Relaxed surfaces of HfGa (Cmcm)

Miller indices refer to the conventional cell with roughly a = 3.9 Å, b = 10.0 Å, c = 3.8 Å. A slab's termination, or an adsorbate's site, needn't be the most stable one. Unless it was free, the lattice is the bulk crystal's, which may come from another functional.

A (010) slab (6 Ga and 6 Hf atoms), relaxed in PBEsol:
12
Lattice="3.7548 0 0 0 3.8585 0 0 0 27.885" pbc="T T F"
Hf 0.939 0 7.742
Ga 2.816 1.929 7.996
Ga 0.939 1.929 9.787
Hf 2.816 0 10.353
Hf 0.939 1.929 12.505
Ga 2.816 0 13.126
Ga 0.939 0 14.759
Hf 2.816 1.929 15.38
Hf 0.939 0 17.532
Ga 2.816 1.929 18.098
Ga 0.939 1.929 19.889
Hf 2.816 0 20.143

A (111) slab (12 Ga and 12 Hf atoms), relaxed in PBEsol:
24
Lattice="5.3629 0 0 1.3881 5.2019 0 0 0 28.8673" pbc="T T F"
Ga 5.413 0.483 7.389
Hf 1.335 3.015 7.854
Ga 3.981 2.406 8.127
Hf 2.63 0.008 8.316
Hf 5.328 0.522 10.234
Ga 5.389 3.275 10.151
Hf 2.642 2.583 10.737
Ga 3.894 5.051 11.014
Ga 4.06 0.799 12.687
Hf 5.308 3.251 12.892
Hf 1.237 0.129 13.431
Ga 2.527 2.571 13.544
Ga 4.035 3.504 15.324
Hf 3.936 0.745 15.437
Hf 1.254 2.825 15.976
Ga 1.114 0.075 16.18
Ga 2.667 1.025 17.853
Hf 3.92 3.493 18.13
Hf 5.209 0.352 18.633
Ga 1.173 2.801 18.716
Hf 2.544 0.866 20.552
Ga 2.58 3.67 20.74
Hf 5.227 3.061 21.014
Ga 5.124 0.391 21.479

A (101) slab (16 Ga and 16 Hf atoms), relaxed in PBEsol:
32
Lattice="5.3839 0 0 0 10.0078 0 0 0 24.4184" pbc="T T F"
Ga 0.647 0.744 7.364
Ga 3.339 4.26 7.364
Hf 3.451 1.552 7.725
Hf 0.759 3.452 7.725
Ga 4.843 5.85 8.566
Ga 2.151 9.161 8.566
Hf 2.164 6.41 8.973
Hf 4.856 8.601 8.973
Hf 0.643 1.437 10.132
Hf 3.335 3.567 10.132
Ga 3.323 0.796 10.282
Ga 0.631 4.208 10.282
Hf 4.608 6.434 11.407
Hf 1.917 8.577 11.407
Ga 1.938 5.838 11.603
Ga 4.63 9.174 11.603
Ga 0.607 0.834 12.815
Ga 3.299 4.17 12.815
Hf 3.321 1.431 13.011
Hf 0.629 3.573 13.011
Ga 4.606 5.8 14.137
Ga 1.914 9.212 14.137
Hf 1.903 6.441 14.286
Hf 4.595 8.571 14.286
Hf 0.381 1.407 15.445
Hf 3.073 3.597 15.445
Ga 3.086 0.846 15.852
Ga 0.394 4.158 15.852
Hf 4.478 6.556 16.693
Hf 1.786 8.456 16.693
Ga 1.898 5.748 17.054
Ga 4.59 9.264 17.054

A (001) slab (8 Ga and 8 Hf atoms), relaxed in PBEsol:
16
Lattice="3.8585 0 0 1.9293 5.0039 0 0 0 28.1417" pbc="T T F"
Ga 3.859 4.388 7.27
Hf 3.859 1.526 7.634
Hf 1.929 3.582 9.33
Ga 1.929 0.808 9.375
Hf 3.859 1.44 11.238
Ga 3.859 4.174 11.247
Ga 1.929 0.821 13.134
Hf 1.929 3.568 13.118
Hf 3.859 1.436 15.024
Ga 3.859 4.183 15.008
Ga 1.929 0.83 16.895
Hf 1.929 3.564 16.904
Hf 3.859 1.422 18.812
Ga 3.859 4.196 18.767
Hf 1.929 3.478 20.507
Ga 1.929 0.616 20.872
